Relaxed structures: Sc2Rh5B2Si

In Sc2Rh5B2Si, one B atom in 8 was replaced by N or Al. All runs used one cell of 40 atoms, in which the atoms and the lattice relaxed.

N substituting for B in Sc2Rh5B2Si (P4/mbm), 1 in 8, relaxed in r2SCAN (doubtful: the result may have an error that comes from the set-up or the analysis):
40
Lattice="0 0 6.2705 9.0918 -0.0593 0 -0.0594 9.0775 0" pbc="T T T"
Rh 0.615 1.926 1.55
Rh 5.177 2.55 1.538
Rh 2.602 3.857 1.532
Rh 0.011 4.553 1.514
Rh 8.412 7.096 1.534
Rh 7.141 0.579 1.551
Rh 6.487 5.103 1.564
Rh 4.479 9 1.585
Rh 3.942 6.325 1.674
Rh 1.863 8.432 1.77
Si 9.086 -0.053 3.129
B 5.624 1.027 3.129
Sc 2.992 1.658 3.129
Sc 7.502 2.893 3.129
B 1.103 3.404 3.129
Si 4.551 4.478 3.129
B 7.968 5.592 3.129
Sc 1.532 6.036 3.129
Sc 6.166 7.462 3.129
B 3.406 7.837 3.129
Rh 1.863 8.432 4.487
Rh 3.942 6.325 4.583
Rh 7.141 0.579 4.706
Rh 0.615 1.926 4.707
Rh 5.177 2.55 4.719
Rh 2.602 3.857 4.726
Rh 0.011 4.553 4.743
Rh 6.487 5.103 4.693
Rh 8.412 7.096 4.723
Rh 4.479 9 4.672
Si 9.046 -0.043 6.264
B 5.642 1.03 6.264
Sc 2.91 1.479 6.264
Sc 7.495 2.893 6.264
B 1.129 3.406 6.264
Si 4.527 4.507 6.264
B 7.968 5.619 6.264
Sc 1.765 6.363 6.264
Sc 6.034 7.384 6.264
N 2.858 8.462 6.264

N substituting for B in Sc2Rh5B2Si (P4/mbm), 1 in 8, relaxed in PBEsol (doubtful: the result may have an error that comes from the set-up or the analysis):
40
Lattice="0 0 6.2244 9.0445 -0.0544 0 -0.0544 9.0412 0" pbc="T T T"
Rh 7.105 0.575 1.546
Rh 0.613 1.916 1.536
Rh 5.149 2.543 1.531
Rh 2.59 3.848 1.529
Rh 0.009 4.531 1.511
Rh 8.375 7.068 1.533
Rh 4.458 8.964 1.546
Rh 6.451 5.085 1.552
Rh 3.916 6.312 1.635
Rh 1.868 8.389 1.74
Si 9.04 -0.05 3.106
B 5.59 1.019 3.106
Sc 2.972 1.628 3.106
Sc 7.462 2.881 3.106
B 1.099 3.388 3.106
Si 4.523 4.47 3.106
B 7.928 5.571 3.106
Sc 1.54 6.018 3.106
Sc 6.113 7.427 3.106
B 3.41 7.812 3.106
Rh 1.868 8.389 4.471
Rh 3.916 6.312 4.576
Rh 7.105 0.575 4.665
Rh 0.613 1.916 4.675
Rh 5.149 2.543 4.68
Rh 2.59 3.848 4.682
Rh 0.009 4.531 4.7
Rh 6.451 5.085 4.659
Rh 8.375 7.068 4.678
Rh 4.458 8.964 4.666
Si 9.013 -0.044 6.218
B 5.626 1.038 6.218
Sc 2.906 1.518 6.218
Sc 7.458 2.883 6.218
B 1.119 3.398 6.218
Si 4.508 4.488 6.218
B 7.929 5.597 6.218
Sc 1.718 6.298 6.218
Sc 6.025 7.361 6.218
N 2.872 8.483 6.218

N substituting for B in Sc2Rh5B2Si (P4/mbm), 1 in 8, relaxed in HSE06 (doubtful: the result may have an error that comes from the set-up or the analysis):
40
Lattice="0 0 6.2141 9.0682 -0.0552 0 -0.0551 9.0813 0" pbc="T T T"
Rh 7.129 0.579 1.537
Rh 0.614 1.929 1.54
Rh 5.166 2.552 1.528
Rh 2.596 3.862 1.523
Rh 0.007 4.554 1.505
Rh 6.465 5.109 1.548
Rh 8.388 7.099 1.524
Rh 3.926 6.331 1.647
Rh 4.465 9.006 1.583
Rh 1.874 8.424 1.744
Si 0.017 -0.001 3.1
B 5.623 1.027 3.1
Sc 2.978 1.656 3.1
Sc 7.483 2.897 3.1
B 1.1 3.405 3.1
Si 4.536 4.484 3.1
B 7.946 5.598 3.1
Sc 1.523 6.045 3.1
Sc 6.146 7.464 3.1
B 3.403 7.827 3.1
Rh 1.874 8.424 4.456
Rh 3.926 6.331 4.554
Rh 4.465 9.006 4.618
Rh 7.129 0.579 4.664
Rh 0.614 1.929 4.661
Rh 5.166 2.552 4.672
Rh 2.596 3.862 4.677
Rh 0.007 4.554 4.696
Rh 6.465 5.109 4.653
Rh 8.388 7.099 4.677
Si 9.065 -0.053 6.207
B 5.634 1.025 6.207
Sc 2.911 1.506 6.207
Sc 7.475 2.895 6.207
B 1.121 3.408 6.207
Si 4.517 4.501 6.207
B 7.952 5.623 6.207
Sc 1.737 6.355 6.207
Sc 6.016 7.397 6.207
N 2.862 8.536 6.207

Al substituting for B in Sc2Rh5B2Si (P4/mbm), 1 in 8, relaxed in r2SCAN:
{"group": "Amm2", "cell": {"a": 6.295, "b": 12.917, "c": 12.935}, "sites": [["Al", "2a", 0, 0, 0.8767], ["B", "2a", 0, 0, 0.1196], ["B", "2b", 0.5, 0, 0.1301], ["B", "2b", 0.5, 0, 0.8754], ["B", "4d", 0, 0.1241, 0.4983], ["B", "4e", 0.5, 0.1234, 0.4995], ["Rh", "4c", 0.2501, 0, 0.4999], ["Rh", "4c", 0.2714, 0, 0.0045], ["Rh", "8f", 0.2491, 0.108, 0.1808], ["Rh", "8f", 0.2493, 0.1781, 0.3919], ["Rh", "8f", 0.2505, 0.1794, 0.6073], ["Rh", "8f", 0.2697, 0.1145, 0.8178], ["Sc", "2a", 0, 0, 0.3245], ["Sc", "2a", 0, 0, 0.6672], ["Sc", "2b", 0.5, 0, 0.3275], ["Sc", "2b", 0.5, 0, 0.6725], ["Sc", "4d", 0, 0.1768, 0.0063], ["Sc", "4e", 0.5, 0.1777, 0.0007], ["Si", "4d", 0, 0.2488, 0.7508], ["Si", "4e", 0.5, 0.2458, 0.2477]]}

Al substituting for B in Sc2Rh5B2Si (P4/mbm), 1 in 8, relaxed in PBEsol:
{"group": "Amm2", "cell": {"a": 6.267, "b": 12.849, "c": 12.867}, "sites": [["Al", "2a", 0, 0, 0.8765], ["B", "2a", 0, 0, 0.1188], ["B", "2b", 0.5, 0, 0.1305], ["B", "2b", 0.5, 0, 0.8753], ["B", "4d", 0, 0.124, 0.4985], ["B", "4e", 0.5, 0.1232, 0.4996], ["Rh", "4c", 0.2499, 0, 0.4999], ["Rh", "4c", 0.2723, 0, 0.0045], ["Rh", "8f", 0.2483, 0.1081, 0.1806], ["Rh", "8f", 0.2494, 0.1779, 0.3918], ["Rh", "8f", 0.2501, 0.1792, 0.6075], ["Rh", "8f", 0.2708, 0.1147, 0.8179], ["Sc", "2a", 0, 0, 0.3246], ["Sc", "2a", 0, 0, 0.6675], ["Sc", "2b", 0.5, 0, 0.3274], ["Sc", "2b", 0.5, 0, 0.6723], ["Sc", "4d", 0, 0.1768, 0.0055], ["Sc", "4e", 0.5, 0.178, 0.0013], ["Si", "4d", 0, 0.2485, 0.751], ["Si", "4e", 0.5, 0.2453, 0.2476]]}

Al substituting for B in Sc2Rh5B2Si (P4/mbm), 1 in 8, relaxed in HSE06:
{"group": "Amm2", "cell": {"a": 6.262, "b": 12.883, "c": 12.903}, "sites": [["Al", "2a", 0, 0, 0.8768], ["B", "2a", 0, 0, 0.1199], ["B", "2b", 0.5, 0, 0.1296], ["B", "2b", 0.5, 0, 0.8755], ["B", "4d", 0, 0.1239, 0.4982], ["B", "4e", 0.5, 0.1233, 0.4995], ["Rh", "4c", 0.2503, 0, 0.4999], ["Rh", "4c", 0.2705, 0, 0.0045], ["Rh", "8f", 0.2493, 0.1782, 0.3919], ["Rh", "8f", 0.2497, 0.1081, 0.1809], ["Rh", "8f", 0.2508, 0.1795, 0.6074], ["Rh", "8f", 0.2688, 0.1144, 0.8177], ["Sc", "2a", 0, 0, 0.3245], ["Sc", "2a", 0, 0, 0.6669], ["Sc", "2b", 0.5, 0, 0.3274], ["Sc", "2b", 0.5, 0, 0.6728], ["Sc", "4d", 0, 0.177, 0.0068], ["Sc", "4e", 0.5, 0.1774, 0.0003], ["Si", "4d", 0, 0.2491, 0.7508], ["Si", "4e", 0.5, 0.246, 0.2478]]}
